Relaxed point defects in Ga2TiGeLi2O8 (P2221)

Each is one defect in a periodic cell, named by the atoms that it adds and removes. Nearby atoms may have rearranged, and its site needn't be the most stable one. Unless it was free, the lattice is the bulk crystal's, which may come from another functional.

One interstitial H atom (Ga16Ge8HLi16O64Ti8, charge +1), loosely relaxed in r2SCAN:
113
Lattice="11.6382 0 0 5.8191 -5.8796 -8.2481 5.8191 5.8796 -8.2481" pbc="T T T"
O 15.959 -0.173 -14.531
O 21.763 -0.173 -14.55
Ga 11.651 -1.385 -14.398
Ga 17.463 -1.426 -14.447
O 18.983 -0.19 -14.365
O 13.159 -0.158 -14.346
Li 10.156 1.456 -13.395
Li 15.988 1.452 -13.423
O 14.462 -1.488 -12.534
O 20.288 -1.515 -12.55
O 11.796 -1.468 -12.42
O 17.619 -1.493 -12.441
Ga 13.161 0.003 -12.376
Ga 18.981 -0.018 -12.386
Ti 18.831 2.924 -12.382
O 11.794 1.479 -12.319
O 17.605 1.456 -12.319
O 8.632 1.477 -12.21
O 14.466 1.501 -12.236
Li 15.982 -1.462 -11.351
Li 10.165 -1.462 -11.346
O 13.146 -3.082 -10.402
O 18.96 -3.099 -10.412
O 18.956 0.149 -10.403
O 13.157 0.19 -10.399
Ge 14.535 1.498 -10.373
O 13.14 2.806 -10.41
O 18.945 2.765 -10.396
Ge 14.547 -4.394 -10.322
Ga 11.626 1.411 -10.317
Ga 17.459 1.392 -10.338
Ge 8.724 1.457 -10.307
O 10.137 -3.096 -10.23
O 15.962 -3.092 -10.22
O 10.124 0.16 -10.223
O 15.895 0.196 -10.154
O 10.129 2.78 -10.229
O 15.956 2.779 -10.206
Li 7.318 -1.476 -9.279
Li 13.118 -1.449 -9.274
Li 7.356 4.427 -9.311
Li 13.09 4.487 -9.312
O 8.825 -4.386 -8.419
O 14.635 -4.379 -8.412
O 8.813 1.489 -8.41
O 14.493 1.639 -8.395
Ga 10.132 -5.875 -8.252
Ga 15.925 -5.86 -8.255
O 11.489 -4.399 -8.312
O 17.305 -4.402 -8.306
Ti 10.273 -2.937 -8.259
O 17.272 1.448 -8.298
O 11.478 1.477 -8.311
Ti 10.255 2.947 -8.264
Ti 16.252 3.019 -8.276
Ti 16.095 -2.961 -8.244
O 11.489 -1.479 -8.19
O 17.331 -1.502 -8.194
Ga 16.019 -0.064 -8.233
Ga 10.118 -0.003 -8.248
H 14.02 2.486 -8.232
O 11.493 4.392 -8.205
O 17.368 4.451 -8.208
O 8.824 -1.498 -8.087
O 14.651 -1.46 -8.089
O 14.659 4.33 -8.115
O 8.829 4.386 -8.092
Li 7.31 -4.423 -7.232
Li 13.106 -4.429 -7.228
Li 7.313 1.454 -7.205
Li 12.93 1.345 -7.074
O 10.135 -2.793 -6.277
O 15.956 -2.785 -6.28
O 10.134 -0.174 -6.273
O 15.947 -0.164 -6.284
O 10.141 3.091 -6.285
O 15.992 3.104 -6.313
Ge 8.734 -1.475 -6.189
Ge 14.547 -1.482 -6.185
Ga 5.825 -1.418 -6.181
Ga 11.627 -1.443 -6.178
Ge 8.738 4.411 -6.188
Ge 14.557 4.389 -6.193
O 7.318 -2.788 -6.1
O 13.145 -2.804 -6.099
O 7.33 -0.171 -6.101
O 13.139 -0.203 -6.076
O 7.32 3.107 -6.101
O 13.156 3.068 -6.126
Li 4.351 1.466 -5.156
Li 10.161 1.459 -5.155
O 8.631 -1.494 -4.288
O 14.46 -1.513 -4.285
O 5.967 -1.471 -4.184
O 11.793 -1.502 -4.168
Ti 7.168 -2.929 -4.145
Ga 7.344 0.01 -4.131
Ga 13.16 -0.02 -4.112
O 5.979 1.486 -4.079
O 11.798 1.467 -4.082
Ti 7.197 2.941 -4.125
Ti 13.016 2.925 -4.123
O 2.822 1.482 -3.973
O 8.644 1.505 -3.972
Li 4.342 -1.459 -3.099
Li 10.156 -1.447 -3.115
O 7.334 0.183 -2.161
O 13.149 0.164 -2.152
Ga 5.821 1.421 -2.071
Ga 11.641 1.41 -2.074
Ge 2.915 1.466 -2.069
O 4.315 0.167 -1.979
O 10.125 0.171 -1.97

One interstitial H atom (Ga16Ge8HLi16O64Ti8, charge -1), loosely relaxed in r2SCAN:
113
Lattice="11.6382 0 0 5.8191 -5.8796 -8.2481 5.8191 5.8796 -8.2481" pbc="T T T"
Ga 17.466 -1.433 -14.469
O 15.949 -0.246 -14.518
O 21.767 -0.175 -14.529
Ga 11.638 -1.421 -14.431
O 18.972 -0.171 -14.364
O 13.147 -0.179 -14.345
Li 10.165 1.453 -13.398
Li 15.981 1.507 -13.42
O 14.444 -1.504 -12.526
O 17.598 -1.47 -12.455
O 20.268 -1.501 -12.544
Ti 18.794 -2.929 -12.367
O 11.776 -1.468 -12.421
Ga 13.158 0.002 -12.376
Ga 18.974 0.004 -12.391
Ti 12.984 -2.929 -12.333
O 11.795 1.479 -12.316
O 17.611 1.475 -12.327
O 8.64 1.484 -12.223
O 14.459 1.497 -12.213
Li 15.976 -1.453 -11.358
Li 10.144 -1.517 -11.309
O 13.133 -3.075 -10.374
O 18.925 -3.086 -10.45
O 18.964 0.148 -10.413
O 13.15 0.159 -10.4
O 13.14 2.779 -10.389
O 18.961 2.77 -10.406
Ge 14.534 -4.401 -10.298
Ga 11.633 1.403 -10.312
Ga 17.469 1.411 -10.324
Ge 8.73 1.456 -10.325
Ge 14.544 1.469 -10.315
Ga 11.601 -4.427 -10.236
O 10.099 -3.137 -10.175
O 15.955 -3.093 -10.225
O 10.125 0.139 -10.239
O 15.952 0.17 -10.225
O 10.136 2.755 -10.225
O 15.961 2.786 -10.228
Li 7.315 -1.477 -9.271
Li 7.3 4.425 -9.303
Li 13.094 4.421 -9.27
Li 13.042 -1.47 -9.211
O 8.668 -4.524 -8.582
O 14.64 -4.378 -8.399
O 8.819 1.45 -8.427
O 14.649 1.492 -8.414
O 11.436 -4.469 -8.274
O 17.309 -4.402 -8.313
Ti 16.102 -2.936 -8.263
Ga 10.135 -0.089 -8.275
Ga 15.947 0 -8.252
O 11.494 1.444 -8.318
O 17.311 1.48 -8.311
Ti 16.099 2.945 -8.265
Ga 10.082 5.829 -8.28
Ga 15.939 -5.873 -8.249
O 17.319 -1.478 -8.199
Ti 10.253 2.87 -8.221
O 11.464 4.351 -8.206
O 17.308 4.405 -8.201
O 11.442 -1.523 -8.131
O 14.652 -1.497 -8.09
O 8.797 4.334 -8.086
O 14.645 4.385 -8.099
Ti 10.066 -3.115 -8.028
O 8.781 -1.531 -8.005
Li 7.317 -4.425 -7.221
Li 13.082 -4.414 -7.237
Li 7.307 1.454 -7.221
Li 13.12 1.47 -7.239
H 9.453 -4.105 -6.9
O 15.986 -2.791 -6.284
O 15.967 -0.172 -6.284
O 10.1 -0.047 -6.284
O 10.121 3.05 -6.278
O 15.959 3.091 -6.287
Ge 14.574 -1.483 -6.185
Ga 5.841 -1.415 -6.188
Ga 11.651 -1.332 -6.226
Ge 8.72 4.377 -6.184
Ge 14.544 4.397 -6.194
O 7.344 -2.76 -6.057
O 13.182 -2.79 -6.091
Ge 8.767 -1.383 -6.1
O 13.181 -0.155 -6.117
O 7.311 -0.14 -6.055
O 7.303 3.083 -6.082
O 13.135 3.096 -6.123
O 10.232 -2.568 -6.027
Li 4.354 1.456 -5.167
Li 10.132 1.48 -5.128
O 14.476 -1.497 -4.296
Ti 12.996 -2.93 -4.153
O 5.954 -1.482 -4.169
O 11.828 -1.453 -4.165
O 8.599 -1.433 -4.208
Ga 13.16 0.001 -4.159
Ti 7.187 -2.928 -4.119
Ga 7.279 0.024 -4.077
O 11.778 1.484 -4.099
O 5.947 1.502 -4.041
O 14.451 1.494 -4.024
O 8.612 1.508 -3.943
Li 4.341 -1.495 -3.091
Li 10.177 -1.452 -3.109
O 13.123 0.148 -2.228
Ge 2.933 1.435 -2.153
O 7.305 0.196 -2.114
Ga 11.641 1.4 -2.079
O 4.327 0.117 -2.018
O 10.118 0.173 -1.972
